Relaxed structures: R3m BaTiO3(11-20) on I-42d CuGaSe2(110)

2 cells of BaTiO3(11-20) on 1 of CuGaSe2(110), with [2-201] along [1-11]; the film is strained by −1.1% and −2.6% in the plane and +1.0% along its normal. The learned potential PET-MAD placed the film on the substrate, for up to three pairs of terminations. DFT then relaxed up to 6 Å on each side of the interface, with the rest of the substrate held and the rest of the film rigid, and the same atoms of each slab alone.

The interface (14 Ba, 12 Cu, 12 Ga, 42 O, 24 Se and 14 Ti atoms), relaxed in r2SCAN+rVV10:
118
Lattice="6.7912 0 0 -2.1829 6.4309 0 0 0 57.6" pbc="T T F"
Se 3.39 2.473 7.095
Se -1.146 5.7 7.437
Ga 3.076 0.388 8.016
Cu 5.298 3.41 8.041
Cu 2.5 3.028 9.237
Ga 6.724 0.004 9.435
Se 0.098 2.423 9.45
Se 2.306 5.522 9.445
Se 3.437 2.401 11.381
Ga -1.067 3.226 11.405
Se -1.071 5.647 11.425
Cu 1.205 6.423 11.39
Cu 0 0 13.384
Se 0.021 2.399 13.399
Ga 2.304 3.215 13.384
Se 2.343 5.639 13.369
Se -1.07 5.615 15.346
Ga 3.396 0 15.362
Se 3.435 2.424 15.377
Cu -1.091 3.215 15.362
Ga 0 0 17.34
Se 0.039 2.424 17.324
Cu 2.304 3.215 17.34
Se 2.326 5.615 17.355
Cu 3.396 0 19.317
Se 3.417 2.399 19.302
Ga -1.091 3.215 19.317
Se -1.052 5.639 19.333
Cu 0 0 21.295
Se 0.021 2.399 21.311
Ga 2.304 3.215 21.295
Se 2.343 5.639 21.28
Ga 3.396 0 23.273
Se 3.435 2.424 23.288
Cu -1.091 3.215 23.273
Se -1.07 5.615 23.258
Se 0.049 2.422 25.214
Cu 2.315 3.21 25.268
Se 2.322 5.606 25.251
Ga 4.607 6.425 25.268
Se 3.437 2.364 27.21
Ga -1.089 3.221 27.196
Cu 1.197 6.388 27.208
Se -1.079 5.646 27.279
Ga 2.325 3.312 29.128
Se 0.045 2.41 29.155
Se 2.25 5.671 29.197
Cu 4.511 6.416 29.279
O 2.95 2.686 30.793
O -1.399 5.773 30.954
Ba 3.059 0.15 31.945
Ba 5.34 3.321 31.935
O 0.778 1.8 32.272
Ti 2.045 3.252 32.345
O 3.091 4.993 32.317
Ti 4.399 6.42 32.292
O 5.266 1.012 33.533
O 0.775 4.221 33.485
O 3.083 2.545 33.607
O -1.402 5.781 33.676
O 3.091 0.144 35.02
Ti 4.279 1.61 35.012
O 5.393 3.364 35.014
Ti -0.238 4.848 35.017
Ba 0.837 1.692 35.051
Ba 3.144 4.91 35.052
O 5.363 0.927 36.406
O 0.87 4.144 36.396
O 3.106 2.546 36.464
O -1.373 5.753 36.471
Ba 3.096 0.067 37.873
O 0.854 1.765 37.875
Ti 2.014 3.211 37.872
Ba 5.4 3.283 37.873
O 3.158 4.981 37.875
Ti 4.318 6.426 37.872
O 5.356 0.943 39.316
O 3.114 2.552 39.29
O 0.869 4.159 39.316
O -1.374 5.768 39.29
O 3.097 0.157 40.729
Ti 4.257 1.603 40.727
Ba 0.853 1.675 40.727
O 5.401 3.373 40.729
Ti -0.23 4.819 40.727
Ba 3.157 4.891 40.727
O 5.357 0.945 42.144
O 0.87 4.16 42.144
O 3.112 2.551 42.17
O -1.375 5.766 42.17
Ba 3.096 0.067 43.581
O 0.854 1.765 43.584
Ti 2.014 3.211 43.581
Ba 5.4 3.283 43.581
O 3.158 4.981 43.584
Ti 4.318 6.426 43.581
O 5.356 0.943 45.025
O 3.114 2.552 44.998
O 0.869 4.159 45.025
O -1.374 5.768 44.998
O 3.103 0.143 46.448
Ba 0.859 1.688 46.406
O 5.407 3.359 46.448
Ba 3.163 4.903 46.406
Ti 4.294 1.608 46.454
Ti -0.193 4.824 46.454
O 3.092 2.554 47.794
O -1.395 5.77 47.794
O 5.285 0.992 47.919
O 0.797 4.208 47.919
Ti 2.167 3.195 49.2
Ti 4.471 6.41 49.2
O 0.753 1.806 49.295
O 3.057 5.021 49.295
Ba 3.095 0.107 49.452
Ba 5.399 3.323 49.452
O 3.148 2.516 50.478
O -1.339 5.732 50.478

The strained slab of R3m BaTiO3(11-20) alone (14 Ba, 42 O and 14 Ti atoms), relaxed in r2SCAN+rVV10:
70
Lattice="6.7912 0 0 -2.1829 6.4309 0 0 0 33.6" pbc="T T F"
O 3.139 2.501 7.06
O -1.348 5.716 7.06
Ba 3.078 0.104 8.101
Ba 5.382 3.319 8.102
O 0.734 1.794 8.235
O 3.038 5.01 8.235
Ti 2.156 3.198 8.321
Ti 4.46 6.413 8.321
O 5.263 0.987 9.608
O 0.776 4.202 9.608
O 3.071 2.556 9.739
O -1.416 5.772 9.739
O 3.079 0.14 11.079
Ti 4.282 1.613 11.079
Ba 0.841 1.691 11.111
O 5.383 3.356 11.079
Ti -0.205 4.828 11.079
Ba 3.145 4.906 11.112
O 5.352 0.928 12.479
O 0.865 4.143 12.479
O 3.1 2.543 12.551
O -1.387 5.758 12.551
Ba 3.091 0.065 13.945
O 0.848 1.763 13.947
Ti 2.009 3.208 13.944
Ba 5.395 3.281 13.945
O 3.153 4.978 13.947
Ti 4.313 6.424 13.944
O 5.351 0.941 15.388
O 3.108 2.55 15.362
O 0.864 4.157 15.388
O -1.379 5.765 15.362
O 3.092 0.155 16.802
Ti 4.252 1.601 16.799
Ba 0.848 1.673 16.799
O 5.396 3.371 16.802
Ti -0.235 4.816 16.799
Ba 3.152 4.888 16.799
O 5.352 0.942 18.216
O 3.107 2.549 18.242
O 0.865 4.158 18.216
O -1.38 5.764 18.242
Ba 3.091 0.065 19.654
O 0.848 1.763 19.656
Ti 2.009 3.208 19.653
Ba 5.395 3.281 19.654
O 3.153 4.978 19.656
Ti 4.313 6.424 19.653
O 5.351 0.941 21.097
O 3.108 2.55 21.07
O 0.864 4.157 21.097
O -1.379 5.765 21.07
O 3.098 0.141 22.52
Ti 4.289 1.606 22.526
Ba 0.854 1.686 22.478
O 5.402 3.357 22.52
Ti -0.198 4.821 22.526
Ba 3.158 4.901 22.478
O 3.087 2.552 23.866
O -1.4 5.768 23.866
O 5.279 0.99 23.991
O 0.792 4.205 23.991
Ti 2.162 3.193 25.272
Ti 4.466 6.408 25.272
O 0.748 1.804 25.367
O 3.052 5.019 25.367
Ba 3.09 0.105 25.524
Ba 5.394 3.321 25.524
O 3.143 2.514 26.55
O -1.344 5.729 26.55
